Relaxed surfaces of GdNaCs2HF5 (P3m1)

Miller indices refer to the conventional cell with roughly a = 6.4 Å, c = 15.8 Å. A slab's termination, or an adsorbate's site, needn't be the most stable one. Unless it was free, the lattice is the bulk crystal's, which may come from another functional.

A (0001) slab (12 Cs, 30 F, 6 Gd, 6 H and 6 Na atoms, net moment 42 μB), relaxed in r2SCAN with the first 22 atoms held:
60
Lattice="6.4466 0 0 0 11.1658 0 0 0 32.1774" pbc="T T F"
Na 0 0 13.414
Na 3.223 5.583 13.414
Cs 3.223 1.861 14.725
Cs 0 7.444 14.725
F 0 1.904 14.767
F 1.574 4.631 14.767
F 4.873 4.631 14.767
F 3.223 7.487 14.767
F 1.649 10.214 14.767
F 4.797 10.214 14.767
Gd 0 3.722 16.039
Gd 3.223 9.305 16.039
Cs 0 0 17.325
F 1.572 2.814 17.32
F 4.875 2.814 17.32
F 0 5.537 17.32
Cs 3.223 5.583 17.325
F 1.651 8.397 17.32
F 4.795 8.397 17.32
F 3.223 11.12 17.32
Na 3.223 1.861 18.663
Na 0 7.444 18.663
Na 3.223 9.323 8.556
F 1.554 8.4 9.415
F 4.892 8.4 9.415
F 3.223 0.035 9.496
Cs 3.223 5.377 9.526
Cs 0 0.219 9.62
F 1.648 2.734 9.641
F 4.799 2.734 9.641
F 0 5.642 9.577
Gd 0 7.462 10.714
Gd 3.223 1.845 10.823
Cs 0 3.761 12.017
F 1.597 6.6 12.016
F 4.85 6.6 12.016
F 0 9.295 12.008
F 1.651 0.883 12.092
F 4.795 0.883 12.092
F 3.223 3.673 12.101
Cs 3.223 9.29 12.194
Cs 0 3.731 19.858
F 1.569 0.975 19.978
F 4.877 0.975 19.978
F 0 9.357 19.983
F 3.223 3.738 20.054
F 1.638 6.426 20.058
F 4.809 6.426 20.058
Cs 3.223 9.273 20.051
Gd 0 0.014 21.229
Gd 3.223 5.564 21.332
H 1.557 10.308 22.438
H 4.89 10.308 22.438
Cs 3.223 1.639 22.521
H 3.223 7.356 22.523
H 0 1.805 22.574
H 1.688 4.631 22.652
H 4.759 4.631 22.652
Cs 0 7.661 22.653
Na 0 3.711 23.412

A (11-20) slab (24 Cs, 60 F, 12 Gd, 12 H and 12 Na atoms, net moment 84 μB), relaxed in r2SCAN:
120
Lattice="11.1658 0 0 0 15.7974 0 0 0 29.2044" pbc="T T F"
H 10.181 1.368 8.391
F 8.446 3.885 8.417
F 6.462 6.674 8.425
F 4.713 9.118 8.432
F 2.719 11.886 8.414
F 0.983 14.349 8.375
Gd 11.143 15.731 9.629
H 1.86 1.287 9.744
Cs 7.565 1.428 9.681
Cs 11.038 3.861 9.722
Gd 7.459 5.28 9.703
Gd 3.719 10.51 9.707
Cs 3.585 14.333 9.702
F 9.304 6.606 9.843
Cs 3.871 6.664 9.756
Cs 7.303 9.111 9.756
F 5.573 11.832 9.847
Cs 0.143 11.904 9.756
F 9.297 14.455 9.795
F 5.606 3.971 9.851
F 1.86 9.211 9.855
Na -0.001 7.898 10.043
Na 7.43 13.148 10.022
Na 3.778 2.628 10.078
H 10.283 1.234 11.316
F 2.743 4.056 11.329
F 1 6.511 11.345
F 10.17 9.319 11.328
F 8.43 11.769 11.345
F 6.438 14.583 11.292
H 4.717 1.216 11.356
F 8.342 4.049 11.4
F 6.572 6.536 11.395
F 4.603 9.281 11.412
F 2.834 11.776 11.394
F 0.863 14.556 11.368
Cs 1.793 1.271 12.981
H 7.362 1.265 12.962
Na 9.299 2.676 12.997
F 0.049 4.002 12.978
Cs 5.648 4.02 12.999
Gd 1.867 5.269 12.969
Cs 9.255 6.547 12.996
F 3.673 6.56 12.985
Na 5.585 7.895 13.013
Cs 1.916 9.244 12.998
F 7.489 9.257 12.984
Gd 9.301 10.531 12.973
Cs 5.52 11.776 12.993
F 11.114 11.814 12.981
Na 1.855 13.159 12.999
F 3.755 14.509 12.971
Cs 9.365 14.484 12.976
Gd 5.574 15.745 12.954
H 4.677 1.276 14.484
F 2.785 3.993 14.523
F 0.95 6.581 14.503
F 10.225 9.238 14.511
F 8.385 11.828 14.517
F 6.498 14.49 14.504
H 10.26 1.276 14.72
F 8.368 3.993 14.681
F 6.533 6.581 14.702
F 4.643 9.238 14.693
F 2.802 11.828 14.687
F 0.915 14.49 14.701
H 1.779 1.265 16.243
Cs 7.376 1.271 16.224
Na 3.716 2.676 16.207
Cs 0.065 4.02 16.205
F 5.632 4.002 16.226
Gd 7.45 5.269 16.236
Cs 3.672 6.547 16.208
F 9.256 6.56 16.22
Na 0.003 7.895 16.191
Cs 7.499 9.244 16.207
F 1.906 9.257 16.22
Gd 3.718 10.531 16.231
F 5.531 11.814 16.223
Cs 11.103 11.776 16.211
Na 7.438 13.159 16.205
Cs 3.782 14.484 16.228
F 9.337 14.509 16.233
Gd 11.157 15.745 16.251
H 10.3 1.216 17.849
F 2.759 4.049 17.804
F 0.989 6.536 17.809
F 10.186 9.281 17.793
F 8.417 11.776 17.811
F 6.446 14.556 17.836
H 4.7 1.234 17.888
F 8.326 4.056 17.875
F 6.583 6.511 17.859
F 4.587 9.319 17.876
F 2.847 11.769 17.859
F 0.855 14.583 17.912
Na 9.361 2.628 19.127
Na 5.582 7.898 19.161
Na 1.847 13.148 19.182
F 7.443 9.211 19.349
F 0.023 3.971 19.353
F 3.721 6.606 19.362
Cs 9.454 6.664 19.448
Cs 1.72 9.111 19.448
F 11.156 11.832 19.358
Cs 5.726 11.904 19.448
F 3.714 14.455 19.41
H 7.443 1.287 19.461
Cs 1.982 1.428 19.523
Cs 5.455 3.861 19.483
Gd 1.876 5.28 19.502
Gd 9.302 10.51 19.498
Cs 9.168 14.333 19.503
Gd 5.56 15.731 19.576
H 4.598 1.368 20.813
F 2.863 3.885 20.787
F 0.879 6.674 20.779
F 10.296 9.118 20.773
F 8.301 11.886 20.791
F 6.566 14.349 20.829

A (0001) slab (6 Cs, 15 F, 3 Gd, 3 H and 3 Na atoms, net moment 21.6 μB), relaxed in r2SCAN with the first 10 atoms held:
30
Lattice="6.4466 0 0 -3.2233 5.5829 0 0 0 30.8318" pbc="T T F"
Na 0 0 13.414
Cs 3.223 1.861 14.725
F 0 1.904 14.767
F -1.574 4.631 14.767
F 1.574 4.631 14.767
Gd 0 3.722 16.039
Cs 0 0 17.325
F -1.572 2.814 17.32
F 1.572 2.814 17.32
F 0 5.537 17.32
Na 0 3.722 8.429
F 3.223 0.017 9.467
F 1.626 2.783 9.467
F 4.82 2.783 9.467
Cs 0 0 9.581
Gd 3.223 1.861 10.719
F 1.629 0.941 11.948
F 4.817 0.941 11.948
F 3.223 3.702 11.948
Cs 0 3.722 12.262
Na 3.223 1.861 18.755
F 1.547 0.893 19.931
F 4.899 0.893 19.931
F 3.223 3.796 19.931
Cs 0 3.722 20.08
Gd 0 0 21.259
H 0 1.82 22.469
H -1.647 4.673 22.469
H 1.647 4.673 22.469
Cs 3.223 1.861 22.839

A (10-14) slab (24 Cs, 60 F, 12 Gd, 12 H and 12 Na atoms, net moment 84 μB), relaxed in r2SCAN with the first 48 atoms held:
120
Lattice="6.4466 0 0 0 27.3544 0 0 0 29.2287" pbc="T T F"
H 0 2.195 13.001
Cs 3.223 2.292 13.011
Na 0 4.589 13.035
F 0 6.915 13.032
Cs 3.223 6.861 13.024
Gd 0 9.133 13.015
F 0 11.355 13.024
Cs 3.223 11.406 13.005
Na 0 13.682 13
F 0 16.019 13.006
Cs 3.223 15.959 12.996
Gd 0 18.237 12.994
F 0 20.459 12.992
Cs 3.223 20.499 12.969
Na 0 22.791 12.986
F 0 25.123 12.991
Cs 3.223 25.054 12.964
Gd 0 27.326 12.953
H 1.548 0.006 14.549
H 4.899 0.006 14.549
F 1.566 9.141 14.59
F 4.88 9.141 14.59
F 1.572 18.236 14.564
F 4.875 18.236 14.564
F 1.647 22.795 14.638
F 4.8 22.795 14.638
F 1.646 4.587 14.679
F 4.801 4.587 14.679
F 1.649 13.687 14.655
F 4.797 13.687 14.655
Cs 0 2.303 16.249
Gd 3.223 4.576 16.239
Cs 0 6.849 16.229
F 3.223 6.797 16.248
Na 3.223 9.125 16.225
Cs 0 11.401 16.22
F 3.223 11.461 16.23
Gd 3.223 13.679 16.218
Cs 0 15.941 16.193
F 3.223 15.901 16.216
Na 3.223 18.233 16.21
Cs 0 20.497 16.188
F 3.223 20.565 16.215
Gd 3.223 22.768 16.177
H 3.223 24.991 16.225
Cs 0 25.089 16.235
Na 3.223 0.031 16.259
F 3.223 2.357 16.256
F 1.489 4.549 8.396
F 4.957 4.549 8.396
F 1.512 13.69 8.438
F 4.934 13.69 8.438
F 1.514 22.781 8.413
F 4.933 22.781 8.413
Gd 3.223 4.522 9.619
Cs 0 2.419 9.696
Cs 0 6.705 9.716
H 3.223 6.852 9.722
Gd 3.223 13.691 9.72
Gd 3.223 22.785 9.698
Cs 0 24.875 9.73
F 3.223 2.266 9.78
Cs 0 11.588 9.78
Cs 0 15.78 9.769
F 3.223 20.51 9.839
Cs 0 20.684 9.759
F 3.223 25.065 9.82
F 3.223 11.421 9.86
F 3.223 15.97 9.85
Na 3.223 18.232 10.038
Na 3.223 27.346 10.022
Na 3.223 9.163 10.051
F 1.512 0 11.34
F 4.935 0 11.34
H 1.726 4.577 11.342
H 4.72 4.577 11.342
F 1.519 9.149 11.391
F 4.928 9.149 11.391
F 1.69 13.696 11.404
F 4.756 13.696 11.404
F 1.515 18.245 11.367
F 4.932 18.245 11.367
F 1.689 22.787 11.38
F 4.758 22.787 11.38
F 1.536 0.04 17.835
F 4.911 0.04 17.835
F 1.531 9.131 17.819
F 4.915 9.131 17.819
F 1.702 13.681 17.835
F 4.745 13.681 17.835
F 1.515 18.223 17.815
F 4.932 18.223 17.815
H 1.728 22.8 17.812
H 4.719 22.8 17.812
F 1.712 4.587 17.865
F 4.735 4.587 17.865
Na 0 22.844 19.105
Na 0 4.579 19.187
Na 0 13.659 19.172
F 0 2.311 19.381
F 0 6.852 19.374
F 0 11.403 19.364
F 0 15.932 19.362
Cs 3.223 16.09 19.409
H 0 20.498 19.422
F 0 25.114 19.37
Gd 0 0.033 19.514
Cs 3.223 2.132 19.479
Cs 3.223 7.03 19.462
Gd 0 9.126 19.504
Cs 3.223 11.22 19.455
Gd 0 18.173 19.504
Cs 3.223 20.304 19.49
Cs 3.223 25.282 19.54
F 1.703 0.045 20.807
F 4.743 0.045 20.807
F 1.711 9.133 20.786
F 4.736 9.133 20.786
H 1.71 18.164 20.773
H 4.737 18.164 20.773

A (10-10) slab (12 Cs, 30 F, 6 Gd, 6 H and 6 Na atoms, net moment 40.7 μB), relaxed in r2SCAN with the first 24 atoms held:
60
Lattice="6.4466 0 0 0 15.7974 0 0 0 29.3664" pbc="T T F"
F 1.566 6.57 12.816
F 4.88 6.57 12.816
F 1.647 14.495 12.863
F 4.8 14.495 12.863
F 0 4.013 13.733
Cs 3.223 3.975 13.773
Na 3.223 7.895 13.773
F 0 11.801 13.819
Cs 3.223 11.806 13.773
Gd 3.223 15.735 13.773
H 1.676 1.261 14.666
H 4.771 1.261 14.666
F 1.574 9.248 14.725
F 4.873 9.248 14.725
Na 0 2.671 15.634
Cs 0 6.584 15.634
Gd 0 10.52 15.634
Cs 0 14.432 15.634
F 3.223 14.495 15.593
F 3.223 6.57 15.686
F 1.572 11.801 16.541
F 4.875 11.801 16.541
F 1.646 4.013 16.584
F 4.801 4.013 16.584
Cs 0 11.382 8.031
F 3.223 11.985 8.309
F 1.661 9.371 9.255
F 4.785 9.371 9.255
Cs 3.223 14.429 9.913
Cs 3.223 6.808 9.991
Gd 3.223 10.644 10.052
F 0 6.603 10.177
Na 3.223 2.74 10.279
F 1.629 11.994 10.912
F 4.817 11.994 10.912
F 1.618 3.957 11.106
F 4.828 3.957 11.106
Cs 0 9.164 11.821
H 3.223 1.198 11.924
Gd 0 5.29 11.872
F 3.223 9.378 11.909
Cs 0 1.427 11.979
Na 0 13.072 12.036
F 0 9.134 17.374
Cs 3.223 9.21 17.384
Na 3.223 13.178 17.425
Cs 3.223 1.316 17.52
Gd 3.223 5.271 17.537
H 0 1.026 17.818
F 1.72 14.586 18.344
F 4.726 14.586 18.344
F 1.624 6.564 18.391
F 4.823 6.564 18.391
Na 0 7.821 19.099
F 3.223 3.822 19.161
Gd 0 15.285 19.38
Cs 0 3.793 19.461
F 0 1.163 20.643
H 0.371 4.057 23.067
H 6.076 4.057 23.067

A (10-10) slab (12 Cs, 30 F, 6 Gd, 6 H and 6 Na atoms, net moment 43.8 μB), relaxed in r2SCAN with the first 24 atoms held:
60
Lattice="6.4466 0 0 0 15.7974 0 0 0 29.3664" pbc="T T F"
F 1.566 6.57 12.816
F 4.88 6.57 12.816
F 1.647 14.495 12.863
F 4.8 14.495 12.863
F 0 4.013 13.733
Cs 3.223 3.975 13.773
Na 3.223 7.895 13.773
F 0 11.801 13.819
Cs 3.223 11.806 13.773
Gd 3.223 15.735 13.773
H 1.676 1.261 14.666
H 4.771 1.261 14.666
F 1.574 9.248 14.725
F 4.873 9.248 14.725
Na 0 2.671 15.634
Cs 0 6.584 15.634
Gd 0 10.52 15.634
Cs 0 14.432 15.634
F 3.223 14.495 15.593
F 3.223 6.57 15.686
F 1.572 11.801 16.541
F 4.875 11.801 16.541
F 1.646 4.013 16.584
F 4.801 4.013 16.584
Cs 0 11.377 8.024
F 3.223 11.985 8.312
F 1.662 9.369 9.254
F 4.785 9.369 9.254
Cs 3.223 14.427 9.922
Cs 3.223 6.807 9.989
Gd 3.223 10.643 10.054
F 0 6.604 10.177
Na 3.223 2.742 10.281
F 1.63 11.99 10.918
F 4.817 11.99 10.918
F 1.619 3.958 11.105
F 4.828 3.958 11.105
Cs 0 9.165 11.815
H 3.223 1.197 11.912
Gd 0 5.288 11.871
F 3.223 9.376 11.91
Cs 0 1.423 11.993
Na 0 13.075 12.038
F 0 9.134 17.38
Cs 3.223 9.217 17.363
Na 3.223 13.176 17.419
Cs 3.223 1.281 17.529
Gd 3.223 5.261 17.536
H 0 0.998 17.832
F 1.716 14.571 18.326
F 4.73 14.571 18.326
F 1.649 6.582 18.41
F 4.797 6.582 18.41
Na 0 7.797 19.067
F 3.223 3.821 19.165
Cs 0 3.668 19.421
Gd 0 15.162 19.428
F 0 1.066 20.653
H 0.371 4.121 23.012
H 6.076 4.121 23.012
